Relaxed surfaces of Si3B4O12 (P1)

Miller indices refer to the conventional cell with roughly a = 4.7 Å, b = 4.6 Å, c = 10.9 Å, alpha = 84.4°, beta = 98.3°, gamma = 80.7°. A slab's termination, or an adsorbate's site, needn't be the most stable one. Unless it was free, the lattice is the bulk crystal's, which may come from another functional.

A (001) slab (8 B, 24 O and 6 Si atoms), relaxed in r2SCAN+rVV10 with the first 16 atoms held:
38
Lattice="4.6356 0 0 1.5343 9.3083 0 0 0 24.4858" pbc="T T F"
O 2.533 0.869 10.292
O 3.3 5.523 10.292
Si 3.018 2.361 10.658
Si 3.785 7.015 10.658
O 4.537 2.314 11.199
O 5.304 6.969 11.199
O 2.068 3.04 11.783
O 2.836 7.694 11.783
B 0.731 2.977 12.055
B 1.498 7.631 12.055
O 4.919 3.621 13.17
O 5.687 8.275 13.17
O 3.485 2.006 14.15
B 3.93 3.296 14.054
O 4.252 6.66 14.15
B 4.697 7.95 14.054
O 3.036 0.141 7.65
O 1.224 7.387 7.702
O 4.147 5.596 7.826
B 5.436 6.078 7.896
B 5.735 8.746 7.887
O 1.691 5.099 8.194
O 0.538 0.259 8.419
Si 3.127 4.822 8.846
Si 2.049 0.069 8.927
O 3.116 3.237 9.255
O 3.704 7.835 9.32
O 4.109 8.92 14.745
O 3.751 4.239 15.068
Si 2.758 1.089 15.336
Si 3.896 5.826 15.49
O 1.267 1.317 15.931
O 2.431 6.082 16.089
B 0.313 0.418 16.378
B 1.546 7.049 16.422
O 1.985 8.362 16.517
O 3.732 1.002 16.616
O 4.895 6.566 16.58

A (001) slab (4 B, 12 O and 3 Si atoms), relaxed in r2SCAN+rVV10 with the first 6 atoms held:
19
Lattice="4.6356 0 0 0.7672 4.6542 0 0 0 23.5701" pbc="T T F"
O 2.533 0.869 10.292
Si 3.018 2.361 10.658
O 4.537 2.314 11.199
O 2.068 3.04 11.783
B 0.731 2.977 12.055
O 4.919 3.621 13.17
O 4.816 1.884 6.858
O 3.004 0.565 7.67
B 4.325 0.957 7.656
O 0.52 0.388 8.625
Si 2.082 0.119 8.899
O 2.989 3.209 9.299
B 3.916 3.285 14.002
O 3.483 1.986 14.129
O 3.388 4.215 14.867
Si 2.87 1.085 15.293
O 1.43 1.666 15.814
O 3.867 1.112 16.613
B 0.544 1.214 16.7
